Relaxed structures: Fm-3m Li2O(111) on P-3m1 MgAl2C2(10-11)

7 cells of Li2O(111) on 3 of MgAl2C2(10-11), with [10-1] along [1-210]; the film is strained by +4.3% and −1.0% in the plane and −0.6% along its normal. The learned potential PET-MAD placed the film on the substrate, for up to three pairs of terminations. DFT then relaxed up to 6 Å on each side of the interface, with the rest of the substrate held and the rest of the film rigid, and the same atoms of each slab alone.

The interface (42 Al, 42 C, 98 Li, 21 Mg and 49 O atoms), relaxed in r2SCAN+rVV10:
252
Lattice="3.3662 0 0 -1.6831 19.3678 0 0 0 50.4" pbc="T T F"
Al -0.003 2.27 7.4
Al 1.68 8.726 7.4
Al -0.003 15.182 7.4
C 1.682 3.175 7.84
C -0.001 9.631 7.84
C 1.682 16.087 7.84
Mg 0.002 5.127 7.976
Mg 1.685 11.582 7.976
Mg 0.002 18.038 7.976
C -0.001 0.401 8.214
C 1.682 6.857 8.214
C -0.001 13.313 8.214
Al 1.681 1.175 8.923
Al -0.002 7.631 8.923
Al 1.681 14.086 8.923
Al 1.683 3.653 9.8
Al 0 10.109 9.8
Al 1.683 16.565 9.8
C 0 4.504 10.479
C 1.683 10.96 10.479
C 0 17.415 10.479
Mg 1.682 6.33 10.685
Mg -0.001 12.786 10.685
Mg 1.682 19.241 10.685
C 1.683 1.69 10.857
C 0 8.146 10.857
C 1.683 14.601 10.857
Al -0.001 2.558 11.48
Al 1.683 9.014 11.48
Al 0 15.47 11.48
Al 0 4.968 12.437
Al 1.683 11.424 12.437
Al 0 17.88 12.437
C 1.683 5.821 13.094
C 0 12.277 13.094
C 1.683 18.733 13.094
Mg 1.683 1.19 13.259
Mg 0 7.646 13.259
Mg 1.683 14.102 13.259
C 0 3.015 13.425
C 1.683 9.471 13.425
C 0 15.927 13.425
Al 1.683 3.869 14.082
Al 0 10.325 14.082
Al 1.683 16.78 14.082
Al 1.683 6.284 15.038
Al 0 12.741 15.038
Al 1.683 19.196 15.038
C 1.683 0.682 15.695
C 0 7.138 15.695
C 1.683 13.594 15.695
Mg 0 2.507 15.861
Mg 1.683 8.963 15.861
Mg 0 15.419 15.861
C 1.683 4.332 16.026
C 0 10.788 16.026
C 1.683 17.244 16.026
Al 0 5.185 16.683
Al 1.683 11.641 16.683
Al 0 18.097 16.683
Al 1.683 1.145 17.639
Al 0 7.601 17.639
Al 1.683 14.057 17.639
C 0 1.998 18.296
C 1.683 8.454 18.296
C 0 14.91 18.296
Mg 1.683 3.823 18.462
Mg 0 10.279 18.462
Mg 1.683 16.735 18.462
C 0 5.648 18.627
C 1.683 12.104 18.627
C 0 18.56 18.627
Al 0.001 0.054 19.274
Al 1.693 6.501 19.285
Al -0.011 12.943 19.32
Al 0.074 2.463 20.228
Al -0.037 15.378 20.236
Al 1.648 8.922 20.253
C 1.775 3.319 20.89
C 1.64 16.234 20.874
C -0.049 9.759 20.96
Mg -0.075 18.063 21.032
Mg 0.155 5.096 21.056
C 0.078 0.539 21.203
C 1.653 6.957 21.222
Mg 1.59 11.537 21.159
C -0.043 13.43 21.289
Al 1.77 1.397 21.865
Al -0.036 7.826 21.881
Al 1.638 14.337 21.94
Al 1.563 16.775 22.804
Al 1.958 3.743 22.872
Al -0.182 10.158 23.005
C -0.115 17.651 23.448
Mg 1.796 6.306 23.473
Mg 1.652 19.341 23.492
C 0.273 4.585 23.555
Mg 0.011 12.813 23.579
C 1.503 10.995 23.676
C 2.003 1.837 23.822
C -0.219 8.172 23.848
C 1.536 14.896 23.888
Al 0.347 2.693 24.503
Al -0.161 15.833 24.456
Al 1.45 8.908 24.607
Li 0.619 4.963 25.63
Li -0.162 18.186 25.559
Li 1.339 11.151 25.8
Li -0.354 7.425 25.935
Li 2.206 1.545 25.973
Li 1.447 15.226 26.062
O -0.249 16.292 26.296
O 0.533 2.701 26.359
O 1.355 8.555 26.429
Li -0.442 13.063 26.404
O 2.832 5.743 26.809
O 0.779 19.235 26.796
O -0.402 11.331 26.903
Li -0.388 9.51 27.099
O 1.284 13.829 27.106
Li 2.617 3.88 27.199
Li 1.14 17.45 27.233
Li 0.75 0.623 27.287
Li 1.209 6.479 27.388
Li -0.347 14.768 27.597
Li 1.231 12.065 27.666
Li 0.928 2.745 28.548
Li 1.232 8.45 28.611
Li 2.841 5.633 28.708
Li 0.897 19.357 28.686
Li -0.475 11.107 28.79
Li 1.242 13.883 28.923
Li -0.526 16.661 28.885
O 0.977 0.953 29.328
O 2.72 3.72 29.254
O -0.485 9.29 29.337
O 1.134 17.531 29.341
O 1.16 6.546 29.354
O 1.19 12.046 29.518
O -0.494 14.864 29.484
Li 2.722 1.913 29.975
Li 1.137 4.657 29.959
Li -0.51 7.476 29.997
Li -0.673 18.551 30.042
Li 1.167 10.193 30.06
Li -0.503 12.938 30.102
Li 1.146 15.735 30.097
Li 1.126 1.002 31.354
Li 2.809 3.769 31.354
Li 1.126 6.536 31.354
Li -0.557 9.303 31.354
Li 1.126 12.07 31.354
Li -0.557 14.836 31.354
Li 1.126 17.603 31.354
O 2.809 1.925 32.009
O 1.126 4.691 32.009
O -0.557 7.458 32.009
O 1.126 10.225 32.009
O -0.557 12.992 32.009
O 1.126 15.759 32.009
O -0.557 18.526 32.009
Li 2.809 0.08 32.663
Li 1.126 2.847 32.663
Li 2.809 5.614 32.663
Li 1.126 8.38 32.663
Li -0.557 11.147 32.663
Li 1.126 13.914 32.663
Li -0.557 16.681 32.663
Li 2.809 1.925 33.973
Li 1.126 4.691 33.973
Li -0.557 7.458 33.973
Li 1.126 10.225 33.973
Li -0.557 12.992 33.973
Li 1.126 15.759 33.973
Li -0.557 18.526 33.973
O 2.809 0.08 34.628
O 1.126 2.847 34.628
O 2.809 5.614 34.628
O 1.126 8.38 34.628
O -0.557 11.147 34.628
O 1.126 13.914 34.628
O -0.557 16.681 34.628
Li 1.126 1.002 35.283
Li 2.809 3.769 35.283
Li 1.126 6.536 35.283
Li -0.557 9.303 35.283
Li 1.126 12.07 35.283
Li -0.557 14.836 35.283
Li 1.126 17.603 35.283
Li 2.809 0.08 36.592
Li 1.126 2.847 36.592
Li 2.809 5.614 36.592
Li 1.126 8.38 36.592
Li -0.557 11.147 36.592
Li 1.126 13.914 36.592
Li -0.557 16.681 36.592
O 1.126 1.002 37.247
O 2.809 3.769 37.247
O 1.126 6.536 37.247
O -0.557 9.303 37.247
O 1.126 12.07 37.247
O -0.557 14.836 37.247
O 1.126 17.603 37.247
Li 2.809 1.925 37.902
Li 1.126 4.691 37.902
Li -0.557 7.458 37.902
Li 1.126 10.225 37.902
Li -0.557 12.992 37.902
Li 1.126 15.759 37.902
Li -0.557 18.526 37.902
Li 1.127 1.019 39.197
Li 2.81 3.785 39.197
Li 1.127 6.552 39.197
Li -0.556 9.319 39.197
Li 1.127 12.086 39.197
Li -0.556 14.853 39.197
Li 1.127 17.62 39.197
O 2.815 1.944 39.841
O 1.132 4.711 39.841
O -0.551 7.478 39.841
O 1.132 10.245 39.841
O -0.551 13.012 39.841
O 1.132 15.779 39.841
O -0.551 18.546 39.841
Li 2.808 0.105 40.49
Li 1.125 2.871 40.49
Li 2.808 5.638 40.49
Li 1.125 8.405 40.49
Li -0.558 11.172 40.49
Li 1.125 13.939 40.49
Li -0.558 16.706 40.49
Li 2.811 1.97 41.79
Li 1.128 4.737 41.79
Li -0.555 7.503 41.79
Li 1.128 10.27 41.79
Li -0.555 13.037 41.79
Li 1.128 15.804 41.79
Li -0.555 18.571 41.79
O 2.81 0.13 42.444
O 1.127 2.897 42.444
O 2.81 5.664 42.444
O 1.127 8.431 42.444
O -0.556 11.198 42.444
O 1.127 13.964 42.444
O -0.556 16.731 42.444
Li 1.123 1.069 43.058
Li 2.807 3.836 43.058
Li 1.123 6.602 43.058
Li -0.56 9.369 43.058
Li 1.123 12.136 43.058
Li -0.56 14.903 43.058
Li 1.123 17.67 43.058

The strained slab of Fm-3m Li2O(111) alone (98 Li and 49 O atoms), relaxed in r2SCAN+rVV10:
147
Lattice="3.3662 0 0 -1.6831 19.3678 0 0 0 30.24" pbc="T T F"
Li 2.808 1.854 6.688
Li 1.124 4.622 6.688
Li -0.56 7.388 6.688
Li 1.12 10.154 6.687
Li -0.562 12.922 6.687
Li 1.121 15.689 6.686
Li -0.569 18.457 6.688
O 2.807 0.031 7.304
O 1.123 2.798 7.305
O 2.805 5.565 7.304
O 1.12 8.331 7.304
O -0.562 11.098 7.304
O 1.122 13.865 7.303
O -0.563 16.632 7.304
Li 1.124 0.96 7.96
Li 2.805 3.729 7.959
Li 1.121 6.493 7.958
Li -0.563 9.261 7.96
Li 1.121 12.027 7.957
Li -0.563 14.794 7.958
Li 1.118 17.561 7.958
Li 2.805 0.055 9.258
Li 1.12 2.821 9.259
Li 2.803 5.59 9.259
Li 1.121 8.356 9.258
Li -0.563 11.124 9.259
Li 1.12 13.889 9.257
Li -0.565 16.656 9.259
O 1.121 0.984 9.91
O 2.804 3.751 9.91
O 1.12 6.518 9.91
O -0.564 9.285 9.91
O 1.119 12.051 9.91
O -0.563 14.818 9.909
O 1.12 17.584 9.91
Li 2.803 1.909 10.555
Li 1.119 4.676 10.555
Li -0.564 7.442 10.554
Li 1.118 10.21 10.555
Li -0.564 12.977 10.555
Li 1.119 15.742 10.555
Li -0.564 18.508 10.555
Li 1.119 1.005 11.849
Li 2.802 3.772 11.849
Li 1.119 6.538 11.849
Li -0.564 9.305 11.849
Li 1.119 12.072 11.849
Li -0.564 14.839 11.849
Li 1.119 17.606 11.849
O 2.802 1.927 12.504
O 1.119 4.694 12.504
O -0.564 7.461 12.504
O 1.119 10.227 12.504
O -0.564 12.994 12.504
O 1.119 15.761 12.504
O -0.564 18.528 12.504
Li 2.802 0.083 13.159
Li 1.119 2.849 13.159
Li 2.802 5.616 13.159
Li 1.119 8.383 13.159
Li -0.564 11.15 13.159
Li 1.119 13.917 13.159
Li -0.564 16.683 13.159
Li 2.802 1.927 14.469
Li 1.119 4.694 14.469
Li -0.564 7.461 14.469
Li 1.119 10.227 14.469
Li -0.564 12.994 14.469
Li 1.119 15.761 14.469
Li -0.564 18.528 14.469
O 2.802 0.083 15.123
O 1.119 2.849 15.123
O 2.802 5.616 15.123
O 1.119 8.383 15.123
O -0.564 11.15 15.123
O 1.119 13.917 15.123
O -0.564 16.683 15.123
Li 1.119 1.005 15.778
Li 2.802 3.772 15.778
Li 1.119 6.538 15.778
Li -0.564 9.305 15.778
Li 1.119 12.072 15.778
Li -0.564 14.839 15.778
Li 1.119 17.606 15.778
Li 2.802 0.083 17.088
Li 1.119 2.849 17.088
Li 2.802 5.616 17.088
Li 1.119 8.383 17.088
Li -0.564 11.15 17.088
Li 1.119 13.917 17.088
Li -0.564 16.683 17.088
O 1.119 1.005 17.743
O 2.802 3.772 17.743
O 1.119 6.538 17.743
O -0.564 9.305 17.743
O 1.119 12.072 17.743
O -0.564 14.839 17.743
O 1.119 17.606 17.743
Li 2.802 1.927 18.398
Li 1.119 4.694 18.398
Li -0.564 7.461 18.398
Li 1.119 10.227 18.398
Li -0.564 12.994 18.398
Li 1.119 15.761 18.398
Li -0.564 18.528 18.398
Li 1.12 1.021 19.693
Li 2.803 3.788 19.693
Li 1.12 6.555 19.693
Li -0.563 9.322 19.693
Li 1.12 12.088 19.693
Li -0.563 14.855 19.693
Li 1.12 17.622 19.693
O 2.808 1.947 20.336
O 1.125 4.714 20.336
O -0.559 7.481 20.336
O 1.125 10.248 20.336
O -0.559 13.014 20.336
O 1.124 15.781 20.336
O -0.559 18.548 20.336
Li 2.801 0.107 20.985
Li 1.118 2.874 20.985
Li 2.801 5.641 20.985
Li 1.118 8.408 20.985
Li -0.565 11.174 20.985
Li 1.118 13.941 20.985
Li -0.565 16.708 20.985
Li 2.804 1.972 22.285
Li 1.121 4.739 22.285
Li -0.562 7.506 22.285
Li 1.121 10.273 22.285
Li -0.562 13.039 22.285
Li 1.121 15.806 22.285
Li -0.562 18.573 22.285
O 2.803 0.133 22.939
O 1.12 2.9 22.939
O 2.803 5.666 22.939
O 1.12 8.433 22.939
O -0.563 11.2 22.939
O 1.12 13.967 22.939
O -0.563 16.734 22.939
Li 1.116 1.071 23.554
Li 2.799 3.838 23.554
Li 1.116 6.605 23.554
Li -0.567 9.372 23.554
Li 1.116 12.139 23.554
Li -0.567 14.905 23.554
Li 1.116 17.672 23.554
